Relaxed structures from a DFT study of Mn at the (11-21)[1-100] symmetric tilt grain boundary in hcp Ru

They can include metastable forms and reference structures, such as a clean host or a free molecule. Learned potentials proposed many of the starting structures, and made any amorphous part.

A periodic cell (MnRu159, net moment 1.9 μB), relaxed in r2SCAN with the first 28 atoms held:
160
Lattice="9.3673 0 0 -4.6836 8.9433 0 0 0 25.8807" pbc="T T T"
Ru 2.342 2.517 0
Ru 7.025 2.517 0
Ru 0 6.989 0
Ru 4.684 6.989 0
Ru 1.033 0.376 0.723
Ru 5.717 0.376 0.723
Ru -1.309 4.848 0.723
Ru 3.375 4.848 0.723
Ru 0.158 2.822 1.337
Ru 4.842 2.822 1.337
Ru -2.184 7.294 1.337
Ru 2.5 7.294 1.337
Ru 3.35 0.806 1.944
Ru 8.034 0.806 1.944
Ru 1.008 5.278 1.944
Ru 5.692 5.278 1.944
Ru 1.333 0.806 23.937
Ru 6.017 0.806 23.937
Ru -1.008 5.278 23.937
Ru 3.675 5.278 23.937
Ru -0.158 2.822 24.543
Ru 4.526 2.822 24.543
Ru -2.5 7.294 24.543
Ru 2.184 7.294 24.543
Ru 3.65 0.376 25.157
Ru 8.334 0.376 25.157
Ru 1.309 4.848 25.157
Ru 5.992 4.848 25.157
Ru 2.496 3.229 2.606
Ru 7.18 3.228 2.606
Ru 0.154 7.7 2.607
Ru 4.838 7.7 2.607
Ru 0.971 1.203 3.248
Ru 5.653 1.203 3.25
Ru -1.371 5.673 3.248
Ru 3.312 5.674 3.248
Ru 0.188 3.657 3.886
Ru 4.871 3.656 3.886
Ru -2.154 8.129 3.885
Ru 2.53 8.129 3.885
Ru 3.309 1.628 4.537
Ru 7.99 1.628 4.545
Ru 0.966 6.097 4.54
Ru 5.65 6.098 4.539
Ru 2.526 4.071 5.189
Ru 7.208 4.07 5.19
Ru 0.183 8.536 5.192
Ru 4.867 8.543 5.189
Ru 0.969 2.042 5.834
Ru 5.651 2.04 5.834
Ru -1.372 6.512 5.831
Ru 3.31 6.508 5.833
Ru 2.523 0.006 6.47
Ru 7.205 0.006 6.469
Ru 0.18 4.475 6.474
Ru 4.863 4.479 6.469
Ru 3.309 2.44 7.114
Ru 7.998 2.443 7.108
Ru 0.969 6.917 7.105
Ru 5.65 6.922 7.105
Ru 0.184 0.412 7.754
Ru 4.867 0.411 7.752
Ru -2.157 4.896 7.753
Ru 2.527 4.886 7.751
Ru 0.963 2.855 8.399
Ru 5.645 2.856 8.401
Ru -1.379 7.318 8.406
Ru 3.31 7.325 8.4
Ru 2.53 0.826 9.054
Ru 7.214 0.817 9.059
Ru 0.181 5.308 9.052
Ru 4.877 5.298 9.054
Mn -1.368 3.282 9.685
Ru 3.318 3.281 9.692
Ru -3.714 7.753 9.693
Ru 0.974 7.753 9.694
Ru 0.145 1.249 10.336
Ru 4.839 1.252 10.333
Ru -2.185 5.734 10.328
Ru 2.497 5.727 10.329
Ru 1.017 3.679 11.002
Ru 5.69 3.667 10.987
Ru -1.333 8.15 10.996
Ru 3.344 8.154 10.993
Ru 2.497 1.657 11.596
Ru 7.183 1.671 11.585
Ru 0.164 6.14 11.591
Ru 4.84 6.13 11.598
Ru -1.276 4.104 12.222
Ru 3.375 4.103 12.209
Ru -3.644 8.574 12.221
Ru 1.046 8.582 12.23
Ru -0.013 1.947 12.947
Ru -2.357 6.421 12.946
Ru 2.335 6.423 12.945
Ru 4.648 1.955 12.959
Ru 1.306 4.085 13.66
Ru 6.003 4.076 13.654
Ru -1.034 8.552 13.663
Ru 3.655 8.551 13.665
Ru 2.188 1.636 14.268
Ru 6.86 1.625 14.263
Ru -0.162 6.104 14.273
Ru 4.529 6.101 14.27
Ru -1.015 3.65 14.879
Ru 3.679 3.653 14.89
Ru -3.352 8.124 14.883
Ru 1.331 8.121 14.885
Ru -0.162 1.232 15.548
Ru 4.523 1.23 15.548
Ru -2.5 5.702 15.545
Ru 2.184 5.702 15.546
Ru 1.373 3.257 16.184
Ru 6.055 3.254 16.18
Ru -0.973 7.728 16.189
Ru 3.712 7.728 16.186
Ru 2.151 0.805 16.825
Ru 6.836 0.805 16.824
Ru -0.189 5.276 16.823
Ru 4.495 5.279 16.828
Ru -0.968 2.837 17.478
Ru 3.715 2.838 17.477
Ru -3.31 7.309 17.478
Ru 1.373 7.309 17.479
Ru -0.185 0.396 18.129
Ru 4.498 0.396 18.13
Ru -2.527 4.867 18.127
Ru 2.156 4.868 18.128
Ru 1.371 2.43 18.771
Ru 6.055 2.429 18.771
Ru -0.97 6.9 18.772
Ru 3.713 6.901 18.773
Ru -0.182 4.462 19.409
Ru 4.501 4.462 19.408
Ru -2.524 8.934 19.409
Ru 2.159 8.934 19.409
Ru -0.971 2.027 20.046
Ru 3.712 2.028 20.046
Ru -3.313 6.499 20.046
Ru 1.371 6.499 20.046
Ru 2.156 4.059 20.691
Ru 6.84 4.059 20.691
Ru -0.186 8.53 20.691
Ru 4.498 8.53 20.691
Ru 1.375 1.618 21.341
Ru 6.058 1.618 21.34
Ru -0.967 6.089 21.341
Ru 3.717 6.089 21.341
Ru -0.189 3.649 21.993
Ru 4.495 3.649 21.993
Ru -2.531 8.12 21.994
Ru 2.153 8.12 21.994
Ru 3.711 1.197 22.632
Ru 8.395 1.197 22.632
Ru 1.369 5.669 22.632
Ru 6.053 5.669 22.632
Ru 2.185 3.224 23.273
Ru 6.869 3.224 23.273
Ru -0.157 7.696 23.273
Ru 4.527 7.696 23.273

A slab (MnRu159, net moment 4.2 μB), relaxed in r2SCAN with the first 28 atoms held:
160
Lattice="9.3673 0 0 -4.6836 8.9433 0 0 0 37.85" pbc="T T F"
Ru 1.324 0.808 16.659
Ru 6.008 0.808 16.659
Ru -1.018 5.279 16.659
Ru 3.666 5.279 16.659
Ru -0.171 2.824 17.26
Ru 4.512 2.824 17.26
Ru -2.513 7.295 17.26
Ru 2.17 7.295 17.26
Ru 3.639 0.375 17.881
Ru 8.323 0.375 17.881
Ru 1.298 4.847 17.881
Ru 5.981 4.847 17.881
Ru 2.342 2.521 18.608
Ru 7.025 2.521 18.608
Ru 0 6.993 18.608
Ru 4.683 6.993 18.608
Ru 1.017 0.392 19.326
Ru 5.701 0.392 19.326
Ru -1.324 4.863 19.326
Ru 3.359 4.863 19.326
Ru 0.151 2.844 19.934
Ru 4.834 2.844 19.934
Ru -2.191 7.316 19.934
Ru 2.492 7.316 19.934
Ru 3.34 0.829 20.549
Ru 8.024 0.829 20.549
Ru 0.998 5.301 20.549
Ru 5.682 5.301 20.549
Mn 1.335 4.01 6.403
Ru 6.057 4.059 6.485
Ru -0.967 8.509 6.488
Ru 3.719 8.522 6.483
Ru 6.836 1.615 7.045
Ru 2.183 1.596 7.062
Ru -0.197 6.117 7.075
Ru 4.487 6.109 7.059
Ru -1 3.681 7.647
Ru 3.759 3.683 7.633
Ru -3.298 8.136 7.62
Ru 1.382 8.131 7.603
Ru -0.181 1.224 8.226
Ru 4.513 1.205 8.224
Ru -2.529 5.699 8.231
Ru 2.164 5.706 8.236
Ru 1.344 3.245 8.934
Ru 6.027 3.256 8.91
Ru -0.993 7.731 8.929
Ru 3.696 7.737 8.924
Ru 2.138 0.814 9.543
Ru 6.823 0.812 9.541
Ru -0.194 5.279 9.547
Ru 4.487 5.294 9.55
Ru -0.979 2.841 10.193
Ru 3.707 2.847 10.188
Ru -3.32 7.311 10.204
Ru 1.364 7.314 10.201
Ru -0.197 0.408 10.842
Ru 4.49 0.397 10.838
Ru -2.541 4.879 10.843
Ru 2.144 4.883 10.836
Ru 1.366 2.439 11.484
Ru 6.048 2.434 11.503
Ru -0.977 6.901 11.498
Ru 3.703 6.907 11.5
Ru 2.149 0.001 12.133
Ru -0.194 4.466 12.129
Ru 4.489 4.465 12.129
Ru 2.148 8.94 12.132
Ru -0.983 2.031 12.768
Ru 3.706 2.031 12.766
Ru -3.323 6.502 12.769
Ru 1.361 6.501 12.768
Ru 2.147 4.061 13.412
Ru 6.83 4.063 13.414
Ru -0.196 8.533 13.412
Ru 4.489 8.535 13.411
Ru 1.364 1.622 14.062
Ru 6.047 1.619 14.064
Ru -0.978 6.091 14.066
Ru 3.706 6.091 14.065
Ru -0.199 3.65 14.713
Ru 4.485 3.651 14.715
Ru -2.541 8.123 14.715
Ru 2.144 8.123 14.716
Ru 3.701 1.199 15.352
Ru 8.385 1.199 15.353
Ru 1.359 5.669 15.354
Ru 6.042 5.669 15.355
Ru 2.177 3.227 15.993
Ru 6.862 3.226 15.995
Ru -0.165 7.698 15.995
Ru 4.519 7.699 15.996
Ru 2.49 3.248 21.212
Ru 7.174 3.247 21.212
Ru 0.148 7.72 21.212
Ru 4.832 7.719 21.213
Ru -1.38 5.693 21.85
Ru 0.961 1.222 21.85
Ru 5.645 1.221 21.85
Ru 3.304 5.693 21.85
Ru 0.177 3.672 22.487
Ru 4.861 3.672 22.487
Ru -2.165 8.143 22.487
Ru 2.519 8.143 22.487
Ru 3.298 1.64 23.141
Ru 7.982 1.64 23.141
Ru 0.956 6.112 23.141
Ru 5.64 6.111 23.141
Ru 2.517 4.081 23.789
Ru 7.201 4.081 23.789
Ru 0.175 8.552 23.789
Ru 4.859 8.552 23.789
Ru 0.957 2.053 24.435
Ru 5.641 2.053 24.435
Ru -1.385 6.524 24.435
Ru 3.299 6.524 24.435
Ru 2.515 0.02 25.076
Ru 7.198 0.02 25.076
Ru 0.173 4.492 25.076
Ru 4.856 4.492 25.076
Ru 3.3 2.455 25.716
Ru 7.984 2.456 25.716
Ru 0.958 6.927 25.716
Ru 5.642 6.927 25.716
Ru 0.176 0.423 26.351
Ru 4.86 0.423 26.351
Ru -2.166 4.894 26.351
Ru 2.518 4.894 26.351
Ru 0.955 2.869 27.009
Ru 5.639 2.869 27.009
Ru -1.387 7.341 27.009
Ru 3.297 7.341 27.009
Ru 2.52 0.831 27.65
Ru 7.203 0.831 27.65
Ru 0.178 5.302 27.65
Ru 4.861 5.302 27.65
Ru -1.389 3.279 28.304
Ru 3.294 3.279 28.304
Ru -3.731 7.751 28.304
Ru 0.953 7.751 28.304
Ru 0.164 1.25 28.927
Ru 4.847 1.25 28.927
Ru -2.178 5.721 28.927
Ru 2.505 5.721 28.927
Ru 0.974 3.682 29.625
Ru 5.658 3.681 29.625
Ru -1.368 8.153 29.625
Ru 3.316 8.153 29.625
Ru 2.541 1.672 30.236
Ru 7.225 1.672 30.236
Ru 0.199 6.144 30.236
Ru 4.883 6.144 30.236
Ru -1.375 4.098 30.796
Ru 3.309 4.098 30.796
Ru -3.717 8.571 30.796
Ru 0.967 8.57 30.796
Ru 0.185 2.038 31.352
Ru 4.869 2.038 31.352
Ru -2.157 6.509 31.352
Ru 2.527 6.51 31.352

A slab (MnRu160, net moment 5.9 μB), relaxed in r2SCAN with the first 28 atoms held:
161
Lattice="9.3673 0 0 -4.6836 8.9433 0 0 0 37.85" pbc="T T F"
Ru 1.324 0.808 16.659
Ru 6.008 0.808 16.659
Ru -1.018 5.279 16.659
Ru 3.666 5.279 16.659
Ru -0.171 2.824 17.26
Ru 4.512 2.824 17.26
Ru -2.513 7.295 17.26
Ru 2.17 7.295 17.26
Ru 3.639 0.375 17.881
Ru 8.323 0.375 17.881
Ru 1.298 4.847 17.881
Ru 5.981 4.847 17.881
Ru 2.342 2.521 18.608
Ru 7.025 2.521 18.608
Ru 0 6.993 18.608
Ru 4.683 6.993 18.608
Ru 1.017 0.392 19.326
Ru 5.701 0.392 19.326
Ru -1.324 4.863 19.326
Ru 3.359 4.863 19.326
Ru 0.151 2.844 19.934
Ru 4.834 2.844 19.934
Ru -2.191 7.316 19.934
Ru 2.492 7.316 19.934
Ru 3.34 0.829 20.549
Ru 8.024 0.829 20.549
Ru 0.998 5.301 20.549
Ru 5.682 5.301 20.549
Ru 1.373 4.047 6.498
Ru 6.056 4.047 6.498
Ru -0.969 8.518 6.498
Ru 3.715 8.519 6.498
Ru 2.156 1.636 7.053
Ru 6.84 1.637 7.053
Ru -0.185 6.108 7.054
Ru 4.497 6.109 7.053
Ru -0.954 3.682 7.613
Ru 3.73 3.682 7.612
Ru -3.296 8.154 7.612
Ru 1.389 8.154 7.612
Ru -0.179 1.22 8.224
Ru 4.505 1.219 8.223
Ru -2.521 5.691 8.223
Ru 2.163 5.691 8.223
Ru 1.352 3.259 8.922
Ru 6.036 3.259 8.922
Ru -0.989 7.731 8.922
Ru 3.694 7.731 8.922
Ru 2.14 0.817 9.546
Ru 6.824 0.817 9.546
Ru -0.202 5.289 9.546
Ru 4.482 5.289 9.546
Ru -0.976 2.84 10.2
Ru 3.708 2.84 10.2
Ru -3.318 7.312 10.2
Ru 1.366 7.311 10.2
Ru -0.197 0.406 10.841
Ru 4.486 0.406 10.841
Ru -2.539 4.878 10.841
Ru 2.145 4.878 10.841
Ru 1.364 2.434 11.5
Ru 6.047 2.433 11.5
Ru -0.978 6.905 11.5
Ru 3.705 6.905 11.5
Ru -0.194 4.467 12.13
Ru 4.49 4.467 12.13
Ru -2.536 8.939 12.13
Ru 2.148 8.939 12.13
Ru -0.981 2.031 12.766
Ru 3.703 2.031 12.766
Ru -3.322 6.503 12.766
Ru 1.361 6.503 12.766
Ru 2.146 4.062 13.412
Ru 6.83 4.063 13.412
Ru -0.196 8.534 13.412
Ru 4.488 8.534 13.412
Ru 1.364 1.619 14.065
Ru 6.048 1.619 14.066
Ru -0.978 6.091 14.065
Ru 3.706 6.091 14.066
Ru -0.199 3.65 14.716
Ru 4.484 3.65 14.716
Ru -2.541 8.122 14.716
Ru 2.142 8.122 14.716
Ru 3.701 1.198 15.355
Ru 8.385 1.198 15.355
Ru 1.359 5.67 15.355
Ru 6.043 5.67 15.355
Ru 2.178 3.226 15.995
Ru 6.861 3.227 15.995
Ru -0.164 7.698 15.995
Ru 4.519 7.698 15.995
Ru 2.49 3.248 21.212
Ru 7.174 3.247 21.211
Ru 0.148 7.719 21.213
Ru 4.832 7.719 21.213
Ru -1.38 5.693 21.85
Ru 0.962 1.221 21.85
Ru 5.645 1.222 21.851
Ru 3.303 5.693 21.85
Ru 0.177 3.672 22.488
Ru 4.861 3.672 22.488
Ru -2.164 8.144 22.488
Ru 2.519 8.144 22.487
Ru 3.299 1.64 23.142
Ru 7.983 1.64 23.142
Ru 0.957 6.112 23.143
Ru 5.641 6.112 23.141
Ru 2.517 4.08 23.79
Ru 7.2 4.08 23.789
Ru 0.174 8.553 23.79
Ru 4.859 8.553 23.79
Ru 0.957 2.052 24.437
Ru 5.641 2.051 24.436
Ru -1.384 6.523 24.434
Ru 3.3 6.524 24.432
Ru 2.513 0.02 25.073
Ru 7.2 0.019 25.075
Ru 0.173 4.49 25.076
Ru 4.857 4.491 25.075
Ru 3.301 2.455 25.716
Ru 7.983 2.455 25.718
Ru 0.958 6.929 25.716
Ru 5.642 6.928 25.715
Ru 2.517 4.895 26.35
Ru 0.177 0.424 26.356
Ru 4.86 0.425 26.358
Ru -2.166 4.894 26.353
Ru 0.957 2.87 27.012
Ru 5.637 2.868 27.014
Ru -1.387 7.342 27.003
Ru 3.295 7.337 27.007
Ru 4.858 5.304 27.649
Ru 2.523 0.834 27.653
Ru 7.199 0.827 27.651
Ru 0.179 5.302 27.657
Ru -1.382 3.274 28.305
Ru 3.298 3.285 28.299
Ru -3.728 7.747 28.304
Ru 0.953 7.75 28.308
Ru 0.171 1.246 28.936
Ru 4.849 1.253 28.946
Ru -2.175 5.711 28.915
Ru 2.5 5.72 28.928
Ru 0.97 3.679 29.633
Ru 5.671 3.704 29.597
Ru -1.37 8.128 29.592
Ru 3.323 8.146 29.599
Ru 2.52 1.676 30.236
Ru 7.211 1.662 30.244
Ru 0.196 6.134 30.23
Ru 4.87 6.134 30.242
Ru -1.383 4.095 30.797
Ru 3.315 4.091 30.797
Ru -3.738 8.555 30.816
Ru 0.96 8.567 30.816
Ru 0.159 2.02 31.369
Ru 4.878 2.056 31.393
Ru -2.186 6.486 31.376
Ru 2.534 6.522 31.357
Mn -1.357 8.921 32.108

A slab (MnRu159, net moment 4.6 μB), relaxed in r2SCAN with the first 28 atoms held:
160
Lattice="9.3673 0 0 -4.6836 8.9433 0 0 0 37.85" pbc="T T F"
Ru 1.324 0.808 16.659
Ru 6.008 0.808 16.659
Ru -1.018 5.279 16.659
Ru 3.666 5.279 16.659
Ru -0.171 2.824 17.26
Ru 4.512 2.824 17.26
Ru -2.513 7.295 17.26
Ru 2.17 7.295 17.26
Ru 3.639 0.375 17.881
Ru 8.323 0.375 17.881
Ru 1.298 4.847 17.881
Ru 5.981 4.847 17.881
Ru 2.342 2.521 18.608
Ru 7.025 2.521 18.608
Ru 0 6.993 18.608
Ru 4.683 6.993 18.608
Ru 1.017 0.392 19.326
Ru 5.701 0.392 19.326
Ru -1.324 4.863 19.326
Ru 3.359 4.863 19.326
Ru 0.151 2.844 19.934
Ru 4.834 2.844 19.934
Ru -2.191 7.316 19.934
Ru 2.492 7.316 19.934
Ru 3.34 0.829 20.549
Ru 8.024 0.829 20.549
Ru 0.998 5.301 20.549
Ru 5.682 5.301 20.549
Ru 1.374 4.047 6.497
Ru 6.057 4.047 6.497
Ru -0.969 8.519 6.497
Ru 3.715 8.519 6.497
Ru 2.156 1.637 7.053
Ru 6.84 1.637 7.053
Ru -0.186 6.109 7.053
Ru 4.498 6.109 7.053
Ru -0.954 3.683 7.612
Ru 3.73 3.683 7.612
Ru -3.296 8.154 7.612
Ru 1.388 8.154 7.612
Ru -0.179 1.22 8.223
Ru 4.505 1.22 8.223
Ru -2.521 5.691 8.223
Ru 2.163 5.691 8.223
Ru 1.352 3.259 8.922
Ru 6.036 3.259 8.921
Ru -0.989 7.731 8.922
Ru 3.694 7.731 8.922
Ru 2.14 0.817 9.546
Ru 6.824 0.817 9.546
Ru -0.201 5.289 9.546
Ru 4.482 5.289 9.546
Ru -0.976 2.84 10.2
Ru 3.708 2.84 10.2
Ru -3.318 7.312 10.2
Ru 1.366 7.312 10.2
Ru -0.197 0.406 10.84
Ru 4.486 0.407 10.84
Ru -2.539 4.878 10.84
Ru 2.145 4.878 10.84
Ru 1.364 2.434 11.5
Ru 6.047 2.434 11.5
Ru -0.978 6.906 11.5
Ru 3.705 6.905 11.5
Ru -0.194 4.467 12.13
Ru 4.49 4.467 12.13
Ru -2.536 8.939 12.13
Ru 2.148 8.939 12.13
Ru -0.981 2.031 12.766
Ru 3.703 2.031 12.766
Ru -3.322 6.503 12.766
Ru 1.361 6.503 12.766
Ru 2.146 4.063 13.412
Ru 6.83 4.063 13.412
Ru -0.196 8.534 13.412
Ru 4.488 8.534 13.412
Ru 1.364 1.619 14.065
Ru 6.048 1.619 14.066
Ru -0.978 6.091 14.065
Ru 3.706 6.091 14.065
Ru -0.199 3.651 14.716
Ru 4.484 3.65 14.715
Ru -2.541 8.122 14.716
Ru 2.142 8.122 14.716
Ru 3.701 1.198 15.355
Ru 8.385 1.198 15.354
Ru 1.359 5.67 15.354
Ru 6.043 5.669 15.354
Ru 2.178 3.226 15.995
Ru 6.861 3.227 15.995
Ru -0.164 7.698 15.995
Ru 4.519 7.698 15.995
Ru 2.49 3.247 21.212
Ru 7.174 3.247 21.214
Ru 0.148 7.719 21.213
Ru 4.832 7.72 21.212
Ru 3.304 5.693 21.849
Ru 0.961 1.223 21.851
Ru 5.645 1.222 21.852
Ru -1.38 5.692 21.85
Ru 0.177 3.672 22.489
Ru 4.861 3.672 22.487
Ru -2.165 8.143 22.486
Ru 2.519 8.145 22.487
Ru 3.299 1.639 23.142
Ru 7.982 1.641 23.146
Ru 0.957 6.111 23.141
Ru 5.641 6.112 23.142
Ru 2.517 4.082 23.787
Ru 7.2 4.081 23.791
Ru 0.176 8.551 23.789
Ru 4.858 8.553 23.788
Ru 0.96 2.054 24.432
Ru 5.64 2.053 24.435
Ru -1.386 6.523 24.436
Ru 3.3 6.524 24.433
Ru 2.513 0.021 25.072
Ru 7.198 0.021 25.078
Ru 0.174 4.493 25.076
Ru 4.857 4.49 25.078
Ru 3.3 2.457 25.712
Ru 7.98 2.461 25.726
Ru 0.957 6.923 25.719
Ru 5.643 6.925 25.714
Ru 0.177 0.424 26.346
Ru 4.861 0.42 26.351
Ru -2.17 4.897 26.36
Ru 2.522 4.897 26.354
Ru 0.96 2.877 27.01
Ru 5.636 2.871 27.018
Ru -1.381 7.337 27.005
Ru 3.298 7.338 27.009
Ru 2.52 0.829 27.65
Ru 7.197 0.831 27.644
Ru 0.177 5.294 27.664
Ru 4.858 5.305 27.653
Ru -1.375 3.268 28.289
Ru 3.295 3.277 28.323
Ru -3.727 7.752 28.287
Ru 0.956 7.756 28.294
Ru 0.174 1.245 28.897
Ru 4.841 1.241 28.922
Ru 2.497 5.718 28.928
Ru -2.174 5.719 28.954
Ru 0.978 3.655 29.608
Ru 5.633 3.671 29.625
Ru -1.36 8.145 29.608
Ru 3.317 8.147 29.614
Ru 2.554 1.667 30.234
Ru 0.211 6.154 30.229
Ru 4.888 6.153 30.223
Ru 7.258 1.657 30.278
Ru 3.308 4.092 30.808
Ru -3.725 8.568 30.778
Ru 0.969 8.57 30.79
Mn -1.376 4.129 30.884
Ru 0.095 1.907 31.36
Ru 4.873 2.04 31.356
Ru 2.526 6.51 31.361
Ru -2.178 6.598 31.362

A slab (MnRu159, net moment 1.8 μB), relaxed in r2SCAN with the first 28 atoms held:
160
Lattice="9.3673 0 0 -4.6836 8.9433 0 0 0 37.85" pbc="T T F"
Ru 1.324 0.808 16.659
Ru 6.008 0.808 16.659
Ru -1.018 5.279 16.659
Ru 3.666 5.279 16.659
Ru -0.171 2.824 17.26
Ru 4.512 2.824 17.26
Ru -2.513 7.295 17.26
Ru 2.17 7.295 17.26
Ru 3.639 0.375 17.881
Ru 8.323 0.375 17.881
Ru 1.298 4.847 17.881
Ru 5.981 4.847 17.881
Ru 2.342 2.521 18.608
Ru 7.025 2.521 18.608
Ru 0 6.993 18.608
Ru 4.683 6.993 18.608
Ru 1.017 0.392 19.326
Ru 5.701 0.392 19.326
Ru -1.324 4.863 19.326
Ru 3.359 4.863 19.326
Ru 0.151 2.844 19.934
Ru 4.834 2.844 19.934
Ru -2.191 7.316 19.934
Ru 2.492 7.316 19.934
Ru 3.34 0.829 20.549
Ru 8.024 0.829 20.549
Ru 0.998 5.301 20.549
Ru 5.682 5.301 20.549
Mn 1.33 4.006 6.398
Ru 6.055 4.054 6.486
Ru -0.971 8.508 6.49
Ru 3.722 8.524 6.485
Ru 6.84 1.615 7.044
Ru 2.183 1.599 7.061
Ru -0.195 6.115 7.076
Ru 4.487 6.108 7.06
Ru 3.759 3.683 7.633
Ru -3.298 8.134 7.618
Ru 1.386 8.132 7.606
Ru -0.992 3.68 7.652
Ru -0.179 1.225 8.225
Ru 4.514 1.206 8.223
Ru -2.528 5.698 8.229
Ru 2.162 5.704 8.229
Ru 1.342 3.245 8.934
Ru 6.024 3.257 8.905
Ru -0.993 7.732 8.929
Ru 3.692 7.736 8.922
Ru 2.138 0.815 9.543
Ru 6.822 0.815 9.542
Ru -0.197 5.281 9.55
Ru 4.486 5.295 9.551
Ru -0.979 2.841 10.194
Ru 3.707 2.846 10.189
Ru -3.319 7.311 10.203
Ru 1.364 7.314 10.2
Ru -0.197 0.407 10.842
Ru 4.49 0.396 10.838
Ru -2.541 4.878 10.841
Ru 2.145 4.882 10.836
Ru 1.367 2.439 11.483
Ru 6.048 2.434 11.503
Ru -0.978 6.901 11.499
Ru 3.704 6.907 11.5
Ru 2.149 0.001 12.133
Ru -0.194 4.466 12.129
Ru 4.488 4.465 12.129
Ru 2.148 8.94 12.132
Ru -0.983 2.031 12.768
Ru 3.706 2.031 12.766
Ru -3.323 6.503 12.768
Ru 1.361 6.502 12.768
Ru 2.146 4.061 13.412
Ru 6.83 4.063 13.414
Ru -0.196 8.533 13.412
Ru 4.489 8.535 13.411
Ru 1.364 1.622 14.062
Ru 6.047 1.619 14.064
Ru -0.978 6.091 14.066
Ru 3.706 6.091 14.065
Ru -0.199 3.65 14.713
Ru 4.485 3.651 14.715
Ru -2.541 8.123 14.715
Ru 2.143 8.123 14.716
Ru 3.701 1.199 15.352
Ru 8.385 1.199 15.353
Ru 1.359 5.669 15.354
Ru 6.043 5.669 15.355
Ru 2.177 3.227 15.993
Ru 6.861 3.226 15.995
Ru -0.165 7.698 15.995
Ru 4.519 7.699 15.996
Ru 2.49 3.248 21.212
Ru 7.174 3.247 21.212
Ru 0.148 7.72 21.212
Ru 4.832 7.719 21.213
Ru -1.38 5.693 21.85
Ru 0.962 1.222 21.85
Ru 5.645 1.222 21.85
Ru 3.304 5.693 21.85
Ru 0.177 3.672 22.487
Ru 4.861 3.672 22.487
Ru -2.165 8.143 22.487
Ru 2.519 8.143 22.487
Ru 3.298 1.64 23.141
Ru 7.982 1.64 23.141
Ru 0.957 6.112 23.141
Ru 5.64 6.111 23.141
Ru 2.517 4.081 23.789
Ru 7.201 4.081 23.789
Ru 0.175 8.553 23.789
Ru 4.859 8.552 23.789
Ru 0.957 2.053 24.435
Ru 5.641 2.053 24.435
Ru -1.385 6.524 24.435
Ru 3.299 6.524 24.435
Ru 2.515 0.02 25.076
Ru 7.198 0.02 25.076
Ru 0.173 4.492 25.076
Ru 4.857 4.492 25.076
Ru 3.3 2.456 25.716
Ru 7.984 2.456 25.716
Ru 0.958 6.927 25.716
Ru 5.642 6.927 25.716
Ru 0.177 0.423 26.352
Ru 4.86 0.423 26.352
Ru -2.165 4.895 26.352
Ru 2.518 4.895 26.352
Ru 0.956 2.869 27.009
Ru 5.639 2.869 27.009
Ru -1.386 7.34 27.009
Ru 3.298 7.34 27.009
Ru 2.519 0.831 27.65
Ru 7.203 0.831 27.65
Ru 0.178 5.302 27.65
Ru 4.861 5.302 27.65
Ru -1.39 3.28 28.303
Ru 3.294 3.28 28.303
Ru -3.732 7.751 28.303
Ru 0.952 7.751 28.303
Ru 0.162 1.25 28.927
Ru 4.846 1.25 28.927
Ru -2.179 5.722 28.927
Ru 2.504 5.722 28.927
Ru 0.976 3.681 29.626
Ru 5.66 3.681 29.626
Ru -1.366 8.153 29.626
Ru 3.318 8.153 29.626
Ru 2.541 1.669 30.234
Ru 7.225 1.669 30.234
Ru 0.2 6.141 30.234
Ru 4.883 6.141 30.234
Ru -1.375 4.093 30.792
Ru 3.308 4.093 30.792
Ru -3.717 8.565 30.792
Ru 0.967 8.564 30.792
Ru 0.183 2.039 31.359
Ru 4.867 2.039 31.359
Ru -2.159 6.51 31.359
Ru 2.525 6.511 31.359
